Relaxed structures: I-42d CuAlTe2(110) on Fm-3m Na2Te(111)

3 cells of CuAlTe2(110) on 7 of Na2Te(111), with [1-10] along [1-21]; the film is strained by +4.0% and −0.4% in the plane and −0.7% along its normal. The learned potential PET-MAD placed the film on the substrate, for up to three pairs of terminations. DFT then relaxed up to 6 Å on each side of the interface, with the rest of the substrate held and the rest of the film rigid, and the same atoms of each slab alone.

The interface (27 Al, 27 Cu, 70 Na and 89 Te atoms), relaxed in r2SCAN+rVV10:
213
Lattice="0 8.8469 0 -17.8772 -4.4234 0 0 0 51.84" pbc="T T F"
Na -15.321 -2.946 6.746
Na -17.875 1.477 6.746
Na -12.767 1.477 6.746
Na -7.659 1.477 6.746
Na -2.552 1.477 6.746
Na -10.213 5.901 6.746
Na -5.106 5.901 6.746
Te -17.873 -1.472 7.615
Te -12.765 -1.472 7.615
Te -7.657 -1.472 7.615
Te -15.319 2.951 7.615
Te -10.211 2.951 7.615
Te -5.104 2.951 7.615
Te -2.55 7.375 7.615
Na -17.87 -4.418 8.715
Na -15.316 0.006 8.715
Na -10.208 0.006 8.715
Na -5.101 0.006 8.715
Na -12.762 4.429 8.715
Na -7.655 4.429 8.715
Na -2.547 4.429 8.715
Na -12.774 -1.478 10.778
Na -7.666 -1.478 10.778
Na -15.328 2.946 10.778
Na -10.22 2.946 10.778
Na -5.112 2.945 10.778
Na -0.004 2.946 10.778
Na -2.558 7.369 10.778
Te -15.323 0 11.826
Te -10.216 0 11.826
Te -5.108 0 11.826
Te 0 0 11.826
Te -12.769 4.423 11.826
Te -7.662 4.423 11.826
Te -2.554 4.423 11.826
Na -15.323 -2.949 12.869
Na -12.769 1.474 12.869
Na -7.662 1.474 12.869
Na -2.554 1.474 12.869
Na -10.216 5.898 12.869
Na -5.108 5.898 12.869
Na 0 5.898 12.869
Na -15.323 0 14.954
Na -10.216 0 14.954
Na -5.108 0 14.954
Na 0 0 14.954
Na -12.769 4.423 14.954
Na -7.662 4.423 14.954
Na -2.554 4.423 14.954
Te -15.323 -2.949 15.997
Te -12.769 1.474 15.997
Te -7.662 1.474 15.997
Te -2.554 1.474 15.997
Te -10.216 5.898 15.997
Te -5.108 5.898 15.997
Te 0 5.898 15.997
Na -12.769 -1.474 17.039
Na -7.662 -1.474 17.039
Na -15.323 2.949 17.039
Na -10.216 2.949 17.039
Na -5.108 2.949 17.039
Na 0 2.949 17.039
Na -2.554 7.372 17.039
Na -15.323 -2.949 19.125
Na -12.769 1.474 19.125
Na -7.662 1.474 19.125
Na -2.554 1.474 19.125
Na -10.216 5.898 19.125
Na -5.108 5.898 19.125
Na 0 5.898 19.125
Te -12.769 -1.474 20.167
Te -7.662 -1.474 20.167
Te -15.323 2.949 20.167
Te -10.216 2.949 20.167
Te -5.108 2.949 20.167
Te 0 2.949 20.167
Te -2.554 7.372 20.167
Na -0.002 -0.001 20.94
Na -10.22 0.001 21.042
Na -15.328 0.014 21.167
Na -5.116 0.008 21.24
Na -12.757 4.417 21.188
Na -7.657 4.421 21.195
Na -2.569 4.412 21.203
Na -12.797 -1.419 23.336
Na -5.107 2.957 23.256
Na -0.026 3.021 23.32
Na -7.673 -1.5 23.409
Na -10.224 2.882 23.382
Na -15.394 2.971 23.363
Na -2.603 7.264 23.398
Te -15.429 0.073 24.157
Te -12.765 4.405 24.188
Te -7.651 4.413 24.209
Te -2.56 4.377 24.242
Te -5.099 -0.026 24.318
Te -10.509 0.007 24.977
Na -15.104 -2.783 25.068
Te -17.751 4.395 25.311
Na -2.623 1.499 25.356
Na -7.391 1.598 25.504
Na -10.269 5.544 25.478
Na -5.184 5.832 25.475
Na -13.142 1.649 25.555
Na -0.097 5.586 25.83
Al -10.285 0.257 27.68
Te -3.105 6.974 27.657
Al -16.644 4.615 27.766
Te -15.103 -2.134 27.923
Te -8.882 -2.013 27.918
Te -15.146 2.346 27.856
Te -9.002 2.511 27.851
Te -3.195 2.585 28.111
Cu -16.168 0.071 28.452
Cu -4.201 0.225 28.523
Cu -10.11 4.656 28.56
Al -3.871 4.975 29.099
Te -12.07 0.126 29.785
Cu -1.919 6.608 29.916
Cu -13.608 -1.976 29.99
Te -0.254 -0.059 29.996
Te -6.213 0.288 30.046
Al -13.552 2.346 29.95
Cu -7.735 2.405 30.045
Te -0.26 4.557 30.045
Te -12.182 4.668 29.985
Al -1.568 2.221 30.103
Te -6.246 4.593 30.072
Al -7.595 6.868 30.168
Cu -10.682 0.187 32.004
Te -15.112 -2.08 32.09
Te -15.055 2.402 32.146
Te -9.199 2.363 32.13
Cu -16.561 4.554 32.071
Al -10.624 4.613 32.117
Cu -4.617 4.577 32.058
Te -3.24 6.806 32.135
Te -9.207 -1.968 32.226
Al -16.517 0.181 32.158
Al -4.655 0.23 32.151
Te -3.156 2.418 32.21
Al -13.572 -2.033 34.243
Te -12.117 0.203 34.206
Te -0.199 0.203 34.206
Cu -13.56 2.383 34.247
Al -7.613 2.39 34.243
Cu -1.642 2.383 34.247
Te -6.158 4.627 34.206
Cu -7.601 6.806 34.247
Al -1.654 6.814 34.243
Te -6.168 0.146 34.282
Te -12.128 4.57 34.282
Te -0.209 4.57 34.282
Te -9.146 -2.066 36.319
Te -15.105 2.358 36.319
Te -3.187 2.357 36.319
Te -15.098 -2.008 36.396
Cu -16.539 0.173 36.351
Al -10.592 0.177 36.359
Cu -4.621 0.173 36.351
Te -9.139 2.416 36.396
Al -16.551 4.601 36.359
Cu -10.58 4.596 36.351
Al -4.633 4.601 36.359
Te -3.18 6.839 36.396
Te -6.158 0.203 38.43
Te -12.117 4.627 38.43
Te -0.199 4.627 38.43
Cu -13.56 -2.041 38.471
Te -12.128 0.146 38.506
Te -0.209 0.146 38.506
Al -13.572 2.39 38.467
Cu -7.601 2.383 38.471
Al -1.654 2.39 38.467
Te -6.168 4.57 38.506
Al -7.613 6.814 38.467
Cu -1.642 6.806 38.471
Te -15.088 -2.065 40.54
Te -9.129 2.359 40.54
Te -3.17 6.782 40.54
Te -9.19 -2.011 40.592
Al -16.56 0.147 40.573
Al -4.642 0.147 40.573
Cu -10.61 0.198 40.649
Te -15.149 2.412 40.592
Te -3.231 2.412 40.592
Cu -16.569 4.621 40.649
Al -10.601 4.571 40.573
Cu -4.651 4.621 40.649
Al -13.518 -1.981 42.682
Te -6.189 0.16 42.691
Te -12.225 0.321 42.671
Te -0.306 0.321 42.671
Al -7.559 2.442 42.682
Te -12.148 4.584 42.691
Te -0.23 4.584 42.691
Te -6.266 4.745 42.671
Al -1.6 6.866 42.682
Cu -7.952 -1.794 42.855
Cu -13.911 2.63 42.855
Cu -1.992 2.63 42.855
Al -10.037 -0.017 44.031
Al -15.996 4.406 44.031
Al -4.077 4.406 44.031
Cu -16.045 0.186 44.179
Cu -4.127 0.186 44.179
Cu -10.086 4.609 44.179
Te -15.001 -2.121 44.814
Te -9.042 2.303 44.814
Te -3.083 6.726 44.814
Te -9.083 -2.098 45.12
Te -15.042 2.325 45.12
Te -3.124 2.325 45.12

The strained slab of I-42d CuAlTe2(110) alone (27 Al, 27 Cu and 54 Te atoms), relaxed in r2SCAN+rVV10:
108
Lattice="0 8.8469 0 -17.8772 -4.4234 0 0 0 30.72" pbc="T T F"
Te -15.025 -1.946 6.615
Te -9.066 2.477 6.615
Te -3.107 6.9 6.615
Te -9.057 -1.965 6.884
Te -15.016 2.459 6.884
Te -3.098 2.459 6.884
Cu -16.071 0.169 7.514
Cu -4.153 0.169 7.514
Cu -10.112 4.592 7.514
Al -10.03 0.375 7.664
Al -15.988 4.799 7.664
Al -4.07 4.799 7.665
Cu -13.854 -2.216 8.864
Cu -7.895 2.207 8.864
Cu -1.935 6.631 8.864
Te -12.206 0.047 9.05
Te -0.288 0.047 9.05
Te -6.193 0.208 9.016
Al -13.532 2.348 9.028
Al -1.613 2.348 9.028
Te -6.247 4.471 9.05
Te -12.152 4.631 9.016
Te -0.234 4.631 9.016
Al -7.572 6.771 9.027
Te -15.137 -2.065 11.109
Cu -10.604 0.147 11.084
Al -16.558 0.201 11.145
Al -4.64 0.2 11.145
Te -9.178 2.359 11.109
Cu -16.563 4.571 11.084
Al -10.599 4.624 11.145
Cu -4.645 4.571 11.084
Te -3.219 6.782 11.109
Te -9.121 -2.005 11.183
Te -15.08 2.419 11.183
Te -3.162 2.419 11.183
Al -13.567 -2.043 13.248
Te -12.113 0.194 13.211
Te -0.194 0.194 13.211
Al -7.608 2.381 13.248
Te -6.153 4.617 13.211
Al -1.649 6.804 13.248
Te -6.164 0.137 13.287
Cu -13.555 2.373 13.252
Cu -1.637 2.373 13.252
Te -12.123 4.56 13.287
Te -0.205 4.56 13.287
Cu -7.596 6.797 13.252
Te -9.142 -2.075 15.324
Te -15.101 2.348 15.324
Te -3.183 2.348 15.324
Te -15.093 -2.017 15.401
Cu -16.535 0.163 15.357
Al -10.588 0.168 15.364
Cu -4.617 0.163 15.357
Te -9.134 2.406 15.401
Al -16.547 4.591 15.364
Cu -10.576 4.587 15.357
Al -4.629 4.591 15.364
Te -3.175 6.83 15.401
Te -6.153 0.194 17.435
Te -12.113 4.617 17.435
Te -0.194 4.617 17.435
Cu -13.555 -2.05 17.476
Te -12.123 0.137 17.511
Te -0.205 0.137 17.511
Al -13.567 2.381 17.472
Cu -7.596 2.373 17.476
Al -1.649 2.381 17.472
Te -6.164 4.56 17.511
Al -7.608 6.804 17.472
Cu -1.637 6.797 17.476
Te -15.083 -2.074 19.545
Te -9.124 2.349 19.545
Te -3.165 6.773 19.545
Te -9.185 -2.021 19.597
Al -16.556 0.138 19.578
Al -4.638 0.138 19.578
Te -15.144 2.403 19.597
Te -3.226 2.403 19.597
Al -10.597 4.561 19.578
Cu -10.606 0.188 19.654
Cu -16.565 4.612 19.654
Cu -4.647 4.612 19.654
Al -13.513 -1.991 21.687
Te -6.185 0.151 21.696
Te -12.22 0.312 21.676
Te -0.302 0.312 21.676
Al -7.554 2.433 21.687
Te -12.144 4.574 21.696
Te -0.226 4.574 21.696
Te -6.261 4.735 21.676
Al -1.595 6.856 21.687
Cu -7.947 -1.803 21.86
Cu -13.906 2.62 21.86
Cu -1.988 2.62 21.86
Al -10.032 -0.027 23.036
Al -15.991 4.397 23.036
Al -4.073 4.397 23.036
Cu -16.041 0.176 23.184
Cu -4.123 0.176 23.184
Cu -10.082 4.599 23.184
Te -14.996 -2.131 23.819
Te -9.037 2.293 23.819
Te -3.078 6.716 23.819
Te -9.078 -2.108 24.125
Te -15.037 2.316 24.125
Te -3.119 2.316 24.125
